Relaxed surfaces of Hf3N2O3 (Cmc21)

Miller indices refer to the conventional cell with roughly a = 4.1 Å, b = 10.6 Å, c = 10.7 Å. A slab's termination, or an adsorbate's site, needn't be the most stable one. Unless it was free, the lattice is the bulk crystal's, which may come from another functional.

A (110) slab (18 Hf, 12 N and 18 O atoms), relaxed in r2SCAN:
48
Lattice="5.5899 0 0 0 10.5571 0 0 0 24.856" pbc="T T F"
N 1.399 6.063 7.581
O 1.339 9.751 7.561
N 1.97 2.655 7.886
Hf 2.275 7.861 8.098
Hf 2.688 0.735 8.241
Hf 2.709 4.572 8.216
O 3.81 9.36 8.277
O 3.774 6.569 8.63
O 4.687 4.1 8.75
O 4.598 1.21 8.851
Hf 5.578 9.843 9.111
Hf 5.587 5.988 9.17
Hf 0.434 2.601 9.353
N 0.948 7.953 9.615
N 1.503 0.716 9.819
O 1.608 4.511 9.868
O 5.258 9.764 11.221
N 5.406 5.999 11.309
N 0.381 2.679 11.524
Hf 0.832 7.862 11.739
Hf 1.283 0.721 11.917
Hf 1.286 4.567 11.941
O 2.269 6.523 12.286
O 2.196 9.365 12.262
O 3.095 1.244 12.57
O 3.168 4.087 12.594
Hf 4.082 6 12.939
Hf 4.078 9.846 12.915
Hf 4.533 2.583 13.118
N 4.983 7.957 13.332
N 5.549 0.721 13.547
O 0.106 4.485 13.635
N 3.862 5.994 15.037
O 3.757 9.789 14.989
N 4.416 2.675 15.241
Hf 4.931 7.879 15.503
Hf 5.368 0.709 15.686
Hf 5.376 4.565 15.745
O 0.767 6.488 16.005
O 0.678 9.378 16.106
O 1.591 1.29 16.226
O 1.555 4.081 16.579
Hf 2.677 6.013 16.615
Hf 2.655 9.85 16.64
Hf 3.09 2.582 16.758
N 3.395 7.933 16.97
N 3.966 0.785 17.275
O 4.026 4.473 17.295

A (100) slab (36 Hf, 24 N and 36 O atoms), relaxed in r2SCAN:
96
Lattice="10.4276 0 0 0 10.5571 0 0 0 25.0786" pbc="T T F"
O 0.455 1.146 7.135
O 9.973 6.425 7.135
O 3.047 0.839 7.521
N 2.952 4.464 7.467
O 7.381 6.118 7.521
N 7.475 9.743 7.467
Hf 8.912 0.706 7.578
N 8.08 2.624 7.567
Hf 8.868 4.545 7.636
Hf 1.515 5.985 7.578
N 2.347 7.903 7.567
Hf 1.559 9.824 7.636
Hf 1.924 2.693 7.672
Hf 8.504 7.972 7.672
O 0.368 4.018 7.779
O 10.059 9.297 7.779
Hf 3.736 0.715 9.437
Hf 3.711 4.56 9.443
Hf 6.692 5.993 9.437
Hf 6.716 9.838 9.443
O 8.471 0.764 9.526
O 5.741 1.19 9.458
Hf 7.21 2.679 9.479
O 5.668 4.046 9.461
N 8.324 4.578 9.545
O 1.957 6.042 9.526
O 4.687 6.468 9.458
Hf 3.217 7.957 9.479
O 4.76 9.324 9.461
N 2.104 9.857 9.545
N 2.678 2.607 9.551
N 7.749 7.886 9.551
O 3.24 0.793 11.51
O 0.51 1.199 11.536
N 7.964 2.606 11.522
N 3.099 4.558 11.509
O 7.187 6.071 11.51
O 9.918 6.477 11.536
N 2.463 7.884 11.522
N 7.329 9.837 11.509
Hf 8.945 0.709 11.568
Hf 1.985 2.699 11.563
O 0.444 4.04 11.592
Hf 8.94 4.563 11.569
Hf 1.483 5.988 11.568
Hf 8.443 7.978 11.563
O 9.983 9.319 11.592
Hf 1.488 9.841 11.569
Hf 3.731 0.709 13.511
O 5.724 1.199 13.542
Hf 7.199 2.699 13.516
O 5.658 4.04 13.487
Hf 3.726 4.563 13.509
Hf 6.697 5.988 13.511
O 4.704 6.477 13.542
Hf 3.229 7.978 13.516
O 4.77 9.319 13.487
Hf 6.702 9.841 13.509
O 8.454 0.793 13.568
N 2.75 2.606 13.557
N 8.313 4.558 13.57
O 1.974 6.071 13.568
N 7.677 7.884 13.557
N 2.115 9.837 13.57
N 7.892 2.607 15.527
N 3.11 4.578 15.534
N 2.535 7.886 15.527
N 7.317 9.857 15.534
Hf 8.95 0.715 15.641
O 3.257 0.764 15.553
O 0.527 1.19 15.62
Hf 1.997 2.679 15.6
O 0.454 4.046 15.618
Hf 8.925 4.56 15.636
Hf 1.478 5.993 15.641
O 7.17 6.042 15.553
O 9.901 6.468 15.62
Hf 8.431 7.957 15.6
O 9.974 9.324 15.618
Hf 1.503 9.838 15.636
O 5.582 4.018 17.3
O 4.846 9.297 17.3
Hf 7.138 2.693 17.407
Hf 3.654 4.545 17.442
Hf 3.29 7.972 17.407
Hf 6.773 9.824 17.442
Hf 3.699 0.706 17.501
N 2.867 2.624 17.512
Hf 6.729 5.985 17.501
N 7.561 7.903 17.512
O 8.26 0.839 17.558
N 8.166 4.464 17.612
O 2.167 6.118 17.558
N 2.261 9.743 17.612
O 5.669 1.146 17.943
O 4.759 6.425 17.943

A (010) slab (12 Hf, 8 N and 12 O atoms), relaxed in r2SCAN:
32
Lattice="4.0314 0 0 0 10.5571 0 0 0 24.5427" pbc="T T F"
O 0 9.469 7.529
O 0 6.369 7.639
Hf 0 0.519 8.665
Hf 0 4.747 8.721
Hf 0 7.977 8.806
O 2.016 0.762 9.009
N 2.016 4.6 9.228
N 0 2.619 9.392
N 2.016 7.873 9.728
Hf 2.016 2.68 10.185
N 0 9.848 10.232
O 0 5.999 10.396
Hf 2.016 6.052 10.843
Hf 2.016 9.754 10.826
O 2.016 1.189 11.709
O 2.016 3.994 11.802
O 2.016 9.272 12.741
O 2.016 6.467 12.833
Hf 2.016 0.774 13.699
Hf 2.016 4.475 13.717
O 0 0.72 14.146
N 0 4.57 14.311
Hf 2.016 7.959 14.358
N 2.016 2.594 14.814
N 0 7.898 15.151
N 2.016 9.879 15.315
O 2.016 6.041 15.533
Hf 0 2.699 15.737
Hf 0 10.026 15.822
Hf 0 5.798 15.877
O 0 1.09 16.903
O 0 4.191 17.014

A (023) slab (24 Hf, 16 N and 24 O atoms), relaxed in r2SCAN with the first 28 atoms held:
64
Lattice="4.0314 0 0 2.0157 18.8708 0 0 0 26.3085" pbc="T T F"
O 4.031 13.269 11.021
N 4.031 4.89 11.106
Hf 4.031 11.235 11.264
O 4.031 17.457 11.395
Hf 2.016 5.414 11.458
Hf 4.031 15.167 11.671
Hf 2.016 17.825 11.737
Hf 2.016 8.68 11.933
Hf 4.031 2.941 12.035
N 2.016 15.689 12.026
O 4.031 9.135 12.147
O 4.031 0.878 12.452
N 2.016 3.509 12.529
O 2.016 6.727 12.975
O 4.031 11.62 13.334
N 4.031 14.886 13.839
O 2.016 17.59 13.938
N 2.016 9.212 14.023
Hf 2.016 15.556 14.181
O 4.031 2.908 14.312
Hf 4.031 9.736 14.374
Hf 4.031 0.617 14.588
Hf 2.016 3.276 14.654
N 2.016 1.139 14.943
Hf 4.031 13.002 14.85
Hf 2.016 7.263 14.952
O 2.016 13.457 15.064
O 2.016 5.2 15.369
O 4.031 2.994 7.58
N 4.031 6.391 8.081
O 2.016 9.011 8.065
N 2.016 0.464 8.151
Hf 2.016 7.01 8.437
O 2.016 13.131 8.417
Hf 4.031 1.232 8.458
Hf 2.016 10.769 8.816
Hf 4.031 4.453 8.913
Hf 4.031 13.455 8.951
N 4.031 11.347 9.092
Hf 4.031 17.641 9.231
O 2.016 4.896 9.268
O 4.031 15.425 9.389
N 2.016 18.047 9.676
O 4.031 2.339 10.11
O 2.016 7.345 10.431
N 2.016 10.588 10.887
N 4.031 7.81 15.413
O 4.031 11.02 15.852
O 2.016 16.045 16.16
N 4.031 0.407 16.729
N 4.031 13.501 16.906
Hf 2.016 0.953 16.988
O 2.016 3.029 17.006
O 2.016 7.231 17.159
Hf 2.016 5.034 17.442
Hf 2.016 13.931 17.437
Hf 4.031 7.653 17.501
Hf 2.016 17.163 17.728
Hf 4.031 11.459 17.855
N 4.031 5.52 17.985
O 4.031 17.872 17.964
O 4.031 9.424 18.26
N 2.016 12.046 18.28
O 2.016 15.502 18.717
